Relaxed structures from a DFT study of BuSH adsorbed on amorphous HfO2 with 6.7 OH per nm²

They can include metastable forms and reference structures, such as a clean host or a free molecule. Learned potentials proposed many of the starting structures, and made any amorphous part.

A slab (C4H24Hf28O63S), relaxed in r2SCAN+rVV10 with the first 49 atoms held:
120
Lattice="11.0452 0 0 -0.3012 10.8186 0 0 0 34" pbc="T T F"
H 3.936 6.808 5
O 4.146 7.473 5.655
H 0.503 1.544 6.021
H 2.618 3.776 6.006
O 1.034 0.885 6.479
O 1.971 3.436 6.627
H 6.892 8.544 6.691
O 1.544 9.102 6.869
O 9.528 8.735 7.066
Hf 3.057 7.979 7.209
H 4.377 10.627 7.22
O 2.018 6.307 7.3
O 4.565 9.685 7.311
O 6.901 8.257 7.61
Hf -0.088 9.996 7.559
O 10.165 4.413 7.75
Hf 2.333 1.742 7.914
O 4.261 1.958 7.916
Hf 1.026 4.792 7.981
H 6.879 6.044 7.958
O 9.872 0.572 8.287
O 6.962 5.309 8.578
O 7.571 2.533 8.751
Hf 8.725 8.243 8.782
O 1.72 0.124 8.932
Hf 5.617 9.168 9.042
O 1.548 3.061 9.13
Hf 8.717 4.309 9.109
O 3.958 7.954 9.117
Hf 5.618 2.347 9.356
O 9.403 6.454 9.389
O 10.53 9.066 9.431
O 5.564 0.263 9.567
Hf 8.797 1.012 9.78
O 7.66 9.826 9.836
O 0.983 5.385 9.872
O 5.046 4.194 9.951
O 6.887 7.56 9.973
O 9.74 2.813 10.215
Hf 6.206 5.764 10.69
O 1.466 8.172 10.661
Hf 0.733 10.249 10.7
Hf -0.152 6.857 10.828
Hf 0.517 3.438 10.92
O 7.726 4.499 10.956
O 4.279 2.079 11.061
O 6.846 1.814 11.203
Hf 3.387 7.977 11.179
O 5.192 9.052 11.168
O 9.972 0.158 11.243
O 0.988 1.48 11.337
O 4.175 6.113 11.33
O 2.794 10.165 11.544
Hf 5.175 0.302 11.641
O 10.292 5.038 11.593
Hf 4.025 4.002 11.764
O 9.401 8.091 11.794
Hf 7.377 8.711 11.761
O 2.087 3.875 12.163
O 6.739 6.886 12.474
O 6.687 10.463 12.532
Hf 7.476 3.119 12.603
O 5.771 4.245 12.608
O 0.447 9.896 12.723
O 0.39 6.866 12.919
Hf 10.781 1.059 12.97
O 8.853 1.714 13.216
O -0.077 3.152 13.223
O 3.016 8.106 13.246
O 4.393 0.183 13.51
Hf 10.225 5.146 13.578
Hf 10.152 8.585 13.747
Hf 2.241 10.079 13.745
O 8.289 4.662 13.842
H 5.802 4.858 13.925
O 7.947 8.761 13.856
O 3.201 5.198 14.02
O 1.557 1.223 14.073
O 6.548 1.873 14.1
Hf 7.932 0.154 14.21
Hf 1.862 3.323 14.161
O 3.889 2.856 14.316
Hf 7.415 6.697 14.384
Hf 1.929 6.799 14.378
O 9.644 10.515 14.373
O 9.455 6.825 14.62
O 0.741 5.043 14.823
O 5.887 5.297 14.847
O 0.982 8.613 14.864
Hf 4.916 1.302 15.087
O 6.128 10.607 15.641
H 8.278 3.019 15.723
O 3.095 10.655 15.698
H 10.828 2.1 15.755
Hf 4.191 4.66 15.801
H 6.028 9.667 15.887
O 6.612 7.643 15.954
O 2.954 6.448 16.174
O 2.348 3.587 16.256
H 0.081 10.638 16.444
S 8.554 1.957 16.508
H 6.034 7.127 16.538
H 2.511 10.65 16.461
O 5.064 2.793 16.606
H 1.692 4.19 16.627
C 10.341 2.3 16.711
H 10.435 3.361 16.949
H 3.17 6.907 16.989
H 5.626 2.813 17.383
H 9.67 10.381 17.366
C 10.694 10.766 17.44
O 4.912 5.529 17.485
C 10.973 1.432 17.786
H 0.959 1.786 17.903
H 5.614 5.177 18.034
H 0.468 8.892 18.155
C 0.428 9.94 18.453
H 1.457 10.301 18.548
H 10.47 1.598 18.745
H -0.023 9.993 19.447

A slab (C4H24Hf28O63S), relaxed in r2SCAN+rVV10 with the first 49 atoms held:
120
Lattice="11.0452 0 0 -0.3012 10.8186 0 0 0 34" pbc="T T F"
H 3.936 6.808 5
O 4.146 7.473 5.655
H 0.503 1.544 6.021
H 2.618 3.776 6.006
O 1.034 0.885 6.479
O 1.971 3.436 6.627
H 6.892 8.544 6.691
O 1.544 9.102 6.869
O 9.528 8.735 7.066
Hf 3.057 7.979 7.209
H 4.377 10.627 7.22
O 2.018 6.307 7.3
O 4.565 9.685 7.311
O 6.901 8.257 7.61
Hf -0.088 9.996 7.559
O 10.165 4.413 7.75
Hf 2.333 1.742 7.914
O 4.261 1.958 7.916
Hf 1.026 4.792 7.981
H 6.879 6.044 7.958
O 9.872 0.572 8.287
O 6.962 5.309 8.578
O 7.571 2.533 8.751
Hf 8.725 8.243 8.782
O 1.72 0.124 8.932
Hf 5.617 9.168 9.042
O 1.548 3.061 9.13
Hf 8.717 4.309 9.109
O 3.958 7.954 9.117
Hf 5.618 2.347 9.356
O 9.403 6.454 9.389
O 10.53 9.066 9.431
O 5.564 0.263 9.567
Hf 8.797 1.012 9.78
O 7.66 9.826 9.836
O 0.983 5.385 9.872
O 5.046 4.194 9.951
O 6.887 7.56 9.973
O 9.74 2.813 10.215
Hf 6.206 5.764 10.69
O 1.466 8.172 10.661
Hf 0.733 10.249 10.7
Hf -0.152 6.857 10.828
Hf 0.517 3.438 10.92
O 7.726 4.499 10.956
O 4.279 2.079 11.061
O 6.846 1.814 11.203
Hf 3.387 7.977 11.179
O 5.192 9.052 11.168
O 9.978 0.156 11.24
O 0.989 1.483 11.343
O 4.174 6.112 11.33
O 2.795 10.166 11.546
Hf 5.175 0.302 11.639
O 10.296 5.035 11.595
Hf 4.023 4.002 11.764
O 9.403 8.09 11.793
Hf 7.376 8.71 11.76
O 2.084 3.872 12.168
O 6.739 6.886 12.474
O 6.685 10.462 12.529
Hf 7.478 3.121 12.606
O 5.769 4.243 12.607
O 0.451 9.899 12.724
O 0.393 6.867 12.917
Hf 10.784 1.059 12.973
O 8.853 1.708 13.2
O -0.081 3.151 13.245
O 3.019 8.109 13.246
O 4.395 0.192 13.509
Hf 10.23 5.151 13.579
Hf 10.154 8.586 13.743
Hf 2.246 10.084 13.746
O 8.293 4.67 13.834
H 5.797 4.864 13.922
O 7.949 8.761 13.854
O 3.201 5.197 14.02
O 1.553 1.222 14.085
O 6.557 1.876 14.103
Hf 7.931 0.156 14.206
Hf 1.86 3.323 14.169
O 3.887 2.855 14.321
Hf 7.419 6.695 14.384
Hf 1.932 6.8 14.379
O 9.648 10.513 14.381
O 9.46 6.83 14.624
O 0.743 5.046 14.829
O 5.883 5.303 14.843
O 0.985 8.612 14.861
Hf 4.925 1.308 15.09
O 6.129 10.598 15.636
H 8.915 2.98 15.708
O 3.109 10.662 15.699
Hf 4.192 4.661 15.802
H 6.024 9.656 15.872
O 6.63 7.636 15.963
H 10.91 1.334 16.095
O 2.961 6.455 16.17
O 2.348 3.585 16.26
S 8.606 1.911 16.469
H 6.054 7.119 16.548
H 2.526 10.696 16.463
O 5.077 2.802 16.607
H 1.688 4.175 16.642
H 0.631 10.124 16.761
C 10.281 1.4 16.985
H 3.183 6.913 16.985
H 9.244 10.199 17.039
H 5.727 2.839 17.312
O 4.913 5.537 17.484
C 10.185 0.031 17.646
H 10.693 2.148 17.664
H 10.571 8.145 17.716
C 0.208 10.194 17.768
H 5.586 5.165 18.055
H 1.169 0.01 18.373
H 1.125 8.341 18.431
C 0.133 8.792 18.354
H 9.706 0.117 18.627
H 10.734 8.797 19.352

A slab (C4H24Hf28O63S), relaxed in r2SCAN+rVV10 with the first 49 atoms held:
120
Lattice="11.0452 0 0 -0.3012 10.8186 0 0 0 34" pbc="T T F"
H 3.936 6.808 5
O 4.146 7.473 5.655
H 0.503 1.544 6.021
H 2.618 3.776 6.006
O 1.034 0.885 6.479
O 1.971 3.436 6.627
H 6.892 8.544 6.691
O 1.544 9.102 6.869
O 9.528 8.735 7.066
Hf 3.057 7.979 7.209
H 4.377 10.627 7.22
O 2.018 6.307 7.3
O 4.565 9.685 7.311
O 6.901 8.257 7.61
Hf -0.088 9.996 7.559
O 10.165 4.413 7.75
Hf 2.333 1.742 7.914
O 4.261 1.958 7.916
Hf 1.026 4.792 7.981
H 6.879 6.044 7.958
O 9.872 0.572 8.287
O 6.962 5.309 8.578
O 7.571 2.533 8.751
Hf 8.725 8.243 8.782
O 1.72 0.124 8.932
Hf 5.617 9.168 9.042
O 1.548 3.061 9.13
Hf 8.717 4.309 9.109
O 3.958 7.954 9.117
Hf 5.618 2.347 9.356
O 9.403 6.454 9.389
O 10.53 9.066 9.431
O 5.564 0.263 9.567
Hf 8.797 1.012 9.78
O 7.66 9.826 9.836
O 0.983 5.385 9.872
O 5.046 4.194 9.951
O 6.887 7.56 9.973
O 9.74 2.813 10.215
Hf 6.206 5.764 10.69
O 1.466 8.172 10.661
Hf 0.733 10.249 10.7
Hf -0.152 6.857 10.828
Hf 0.517 3.438 10.92
O 7.726 4.499 10.956
O 4.279 2.079 11.061
O 6.846 1.814 11.203
Hf 3.387 7.977 11.179
O 5.192 9.052 11.168
O 9.968 0.159 11.253
O 0.984 1.48 11.339
O 4.172 6.112 11.328
O 2.801 10.174 11.546
Hf 5.152 0.298 11.633
O 10.299 5.036 11.595
Hf 7.381 8.697 11.749
Hf 4.022 4.006 11.757
O 9.406 8.09 11.791
O 2.088 3.867 12.164
O 6.731 6.884 12.469
O 6.686 10.458 12.497
Hf 7.476 3.122 12.613
O 5.764 4.234 12.608
O 0.455 9.906 12.732
O 0.392 6.869 12.918
Hf 10.791 1.061 12.982
O 8.858 1.716 13.231
O -0.073 3.153 13.238
O 3.019 8.11 13.245
O 4.426 0.176 13.523
Hf 10.224 5.152 13.58
O 8.282 4.694 13.798
Hf 10.159 8.594 13.752
O 7.943 8.762 13.838
Hf 2.254 10.087 13.772
H 5.79 4.861 13.919
O 3.197 5.192 14.02
Hf 7.915 0.135 14.147
O 1.571 1.229 14.073
O 6.576 1.87 14.122
Hf 1.865 3.335 14.166
O 3.896 2.855 14.343
Hf 7.419 6.691 14.379
Hf 1.931 6.805 14.379
O 9.631 10.522 14.391
O 9.459 6.835 14.62
O 0.742 5.051 14.828
O 5.88 5.299 14.84
O 0.987 8.616 14.862
Hf 4.927 1.307 15.106
H 9.525 2.497 15.662
O 3.129 10.661 15.698
O 6.241 10.682 15.711
Hf 4.193 4.665 15.81
O 6.642 7.633 15.961
H 6.143 9.752 15.994
H 0.463 1.033 16.202
O 2.965 6.454 16.171
O 2.33 3.614 16.269
H 7.537 3.801 16.352
H 6.059 7.127 16.549
H 2.577 10.724 16.501
O 5.016 2.787 16.64
H 1.67 4.236 16.602
C 9.178 2.422 16.7
H 8.528 1.536 16.753
C 8.37 3.668 17.044
H 8.998 4.563 16.989
H 3.163 6.929 16.982
C 0.164 1.008 17.251
H 10.65 0.082 17.4
H 5.5 2.812 17.466
O 4.942 5.527 17.479
C 10.375 2.222 17.626
H -0.041 3.118 17.586
H 2.253 1.96 17.823
H 5.679 5.195 17.995
H 7.982 3.609 18.067
S 1.67 0.825 18.263
H 10.038 2.134 18.664

A slab (C4H24Hf28O63S), relaxed in r2SCAN+rVV10 with the first 49 atoms held:
120
Lattice="11.0452 0 0 -0.3012 10.8186 0 0 0 34" pbc="T T F"
H 3.936 6.808 5
O 4.146 7.473 5.655
H 0.503 1.544 6.021
H 2.618 3.776 6.006
O 1.034 0.885 6.479
O 1.971 3.436 6.627
H 6.892 8.544 6.691
O 1.544 9.102 6.869
O 9.528 8.735 7.066
Hf 3.057 7.979 7.209
H 4.377 10.627 7.22
O 2.018 6.307 7.3
O 4.565 9.685 7.311
O 6.901 8.257 7.61
Hf -0.088 9.996 7.559
O 10.165 4.413 7.75
Hf 2.333 1.742 7.914
O 4.261 1.958 7.916
Hf 1.026 4.792 7.981
H 6.879 6.044 7.958
O 9.872 0.572 8.287
O 6.962 5.309 8.578
O 7.571 2.533 8.751
Hf 8.725 8.243 8.782
O 1.72 0.124 8.932
Hf 5.617 9.168 9.042
O 1.548 3.061 9.13
Hf 8.717 4.309 9.109
O 3.958 7.954 9.117
Hf 5.618 2.347 9.356
O 9.403 6.454 9.389
O 10.53 9.066 9.431
O 5.564 0.263 9.567
Hf 8.797 1.012 9.78
O 7.66 9.826 9.836
O 0.983 5.385 9.872
O 5.046 4.194 9.951
O 6.887 7.56 9.973
O 9.74 2.813 10.215
Hf 6.206 5.764 10.69
O 1.466 8.172 10.661
Hf 0.733 10.249 10.7
Hf -0.152 6.857 10.828
Hf 0.517 3.438 10.92
O 7.726 4.499 10.956
O 4.279 2.079 11.061
O 6.846 1.814 11.203
Hf 3.387 7.977 11.179
O 5.192 9.052 11.168
O 9.977 0.163 11.245
O 0.993 1.487 11.344
O 4.178 6.116 11.337
O 2.792 10.175 11.544
Hf 5.167 0.298 11.636
O 10.289 5.04 11.595
Hf 4.037 3.983 11.797
O 9.407 8.096 11.798
Hf 7.382 8.707 11.757
O 2.082 3.927 12.154
O 6.748 6.892 12.475
O 6.694 10.465 12.521
Hf 7.492 3.132 12.579
O 5.801 4.28 12.597
O 0.449 9.905 12.728
O 0.393 6.87 12.92
Hf 10.783 1.063 12.981
O 8.855 1.72 13.21
O -0.073 3.155 13.219
O 3.012 8.117 13.247
O 4.424 0.139 13.516
Hf 10.24 5.153 13.578
O 8.303 4.671 13.844
Hf 10.154 8.604 13.753
Hf 2.245 10.087 13.754
H 5.824 4.87 13.911
O 7.948 8.768 13.856
O 3.221 5.24 14.037
O 1.557 1.233 14.073
O 6.555 1.895 14.077
O 3.896 2.858 14.109
Hf 1.867 3.321 14.131
Hf 7.921 0.165 14.185
Hf 7.432 6.71 14.388
Hf 1.923 6.812 14.377
O 9.634 10.528 14.387
O 9.473 6.836 14.626
O 0.76 5.03 14.818
O 5.907 5.307 14.839
O 0.986 8.627 14.866
Hf 4.893 1.369 15.035
H 8.167 3.313 15.517
O 3.089 10.731 15.697
O 6.149 10.703 15.656
Hf 4.205 4.737 15.8
H 6.027 9.782 15.948
O 6.669 7.623 15.986
O 2.46 3.495 16.201
O 2.918 6.471 16.194
H 2.772 0.004 16.427
S 8.353 2.398 16.496
O 5.111 2.883 16.53
H 10.655 3.086 16.468
H 9.245 5.179 16.64
H 6.095 7.114 16.582
H 1.798 3.958 16.729
H 5.984 2.941 16.946
H 3.112 6.942 17.008
C 9.842 3.192 17.192
H 0.58 5.3 17.291
H 10.243 7.344 17.404
C 9.598 4.653 17.535
O 4.924 5.624 17.472
H 5.567 5.184 18.031
H 10.108 2.607 18.075
C 10.84 5.37 18.051
H 8.79 4.721 18.272
C 10.571 6.846 18.319
H 0.423 7.354 18.676
H 0.164 4.876 18.957
H 9.789 6.975 19.07
